Relaxed crystal structures

Ti5Si3B (P63/mcm), relaxed in r2SCAN:
{"group": "P6_3/mcm", "cell": {"a": 7.519, "c": 5.126}, "sites": [["Ti", "4d", "1/3", "2/3", 0], ["Ti", "6g", 0.2449, 0, 0.25], ["B", "2b", 0, 0, 0], ["Si", "6g", 0.6012, 0, 0.25]]}

Hf3Ti5V (P-62m), relaxed in r2SCAN:
{"group": "P-62m", "cell": {"a": 8.163, "c": 2.945}, "sites": [["V", "1b", 0, 0, 0.5], ["Ti", "2d", "1/3", "2/3", 0.5], ["Ti", "3g", 0.3339, 0, 0.5], ["Hf", "3f", 0.6698, 0, 0]]}

Hf3ZrTi5 (P-62m), relaxed in r2SCAN:
{"group": "P-62m", "cell": {"a": 8.273, "c": 2.989}, "sites": [["Zr", "1b", 0, 0, 0.5], ["Ti", "2d", "1/3", "2/3", 0.5], ["Ti", "3g", 0.3344, 0, 0.5], ["Hf", "3f", 0.6561, 0, 0]]}

Hf3ZrTi5 (P-62m), relaxed in LDA:
{"group": "P-62m", "cell": {"a": 8.016, "c": 2.945}, "sites": [["Zr", "1b", 0, 0, 0.5], ["Ti", "2d", "1/3", "2/3", 0.5], ["Ti", "3g", 0.3351, 0, 0.5], ["Hf", "3f", 0.6556, 0, 0]]}

Ti5TaW3 (P31m), relaxed in r2SCAN:
{"group": "P31m", "cell": {"a": 7.79, "c": 2.829}, "sites": [["Ta", "1a", 0, 0, 0.335], ["Ti", "2b", "1/3", "2/3", 0.3304], ["Ti", "3c", 0.3377, 0, 0.7318], ["W", "3c", 0.6687, 0, 0.0345]]}

Hf3Ti5Al (P-62c), relaxed in r2SCAN:
{"group": "P-62c", "cell": {"a": 8.162, "c": 5.909}, "sites": [["Al", "2c", "1/3", "2/3", 0.25], ["Ti", "2d", "2/3", "1/3", 0.25], ["Ti", "2b", 0, 0, 0.25], ["Ti", "6h", 0.3268, -0.002, 0.25], ["Hf", "6g", 0.659, 0, 0]]}

Ti5Re3Ru (I4mm), relaxed in r2SCAN:
{"group": "I4mm", "cell": {"a": 3.111, "c": 28.219}, "sites": [["Ti", "2a", 0, 0, 0], ["Ti", "2a", 0, 0, 0.1084], ["Ti", "2a", 0, 0, 0.2156], ["Ti", "2a", 0, 0, 0.7832], ["Ti", "2a", 0, 0, 0.8901], ["Re", "2a", 0, 0, 0.3336], ["Re", "2a", 0, 0, 0.4449], ["Re", "2a", 0, 0, 0.5553], ["Ru", "2a", 0, 0, 0.666]]}

Ti5Re3Ru (P3m1), relaxed in r2SCAN:
{"group": "P3m1", "cell": {"a": 4.389, "c": 8.169}, "sites": [["Ti", "1a", 0, 0, 0], ["Ru", "1b", "1/3", "2/3", 0.1118], ["Ti", "1c", "2/3", "1/3", 0.2144], ["Re", "1a", 0, 0, 0.3426], ["Ti", "1b", "1/3", "2/3", 0.4282], ["Ti", "1c", "2/3", "1/3", 0.5717], ["Re", "1a", 0, 0, 0.6572], ["Ti", "1b", "1/3", "2/3", 0.786], ["Re", "1c", "2/3", "1/3", 0.8909]]}

ScHf3Ti5 (P-62m), relaxed in r2SCAN:
{"group": "P-62m", "cell": {"a": 8.257, "c": 2.993}, "sites": [["Sc", "1b", 0, 0, 0.5], ["Ti", "2d", "1/3", "2/3", 0.5], ["Ti", "3g", 0.337, 0, 0.5], ["Hf", "3f", 0.6584, 0, 0]]}

Ti5Re3Pt (P3m1), relaxed in LDA:
{"group": "P3m1", "cell": {"a": 4.317, "c": 8.092}, "sites": [["Ti", "1a", 0, 0, 0], ["Pt", "1b", "1/3", "2/3", 0.1174], ["Ti", "1c", "2/3", "1/3", 0.23], ["Re", "1a", 0, 0, 0.3405], ["Ti", "1b", "1/3", "2/3", 0.4435], ["Ti", "1c", "2/3", "1/3", 0.5742], ["Re", "1a", 0, 0, 0.671], ["Ti", "1b", "1/3", "2/3", 0.7852], ["Re", "1c", "2/3", "1/3", 0.9007]]}

HfZr3Ti5 (P-6m2), relaxed in r2SCAN:
{"group": "P-6m2", "cell": {"a": 4.805, "c": 9.025}, "sites": [["Hf", "1a", 0, 0, 0], ["Zr", "2g", 0, 0, 0.328], ["Ti", "2h", "1/3", "2/3", 0.1585], ["Ti", "2i", "2/3", "1/3", 0.165], ["Zr", "1d", "1/3", "2/3", 0.5], ["Ti", "1f", "2/3", "1/3", 0.5]]}
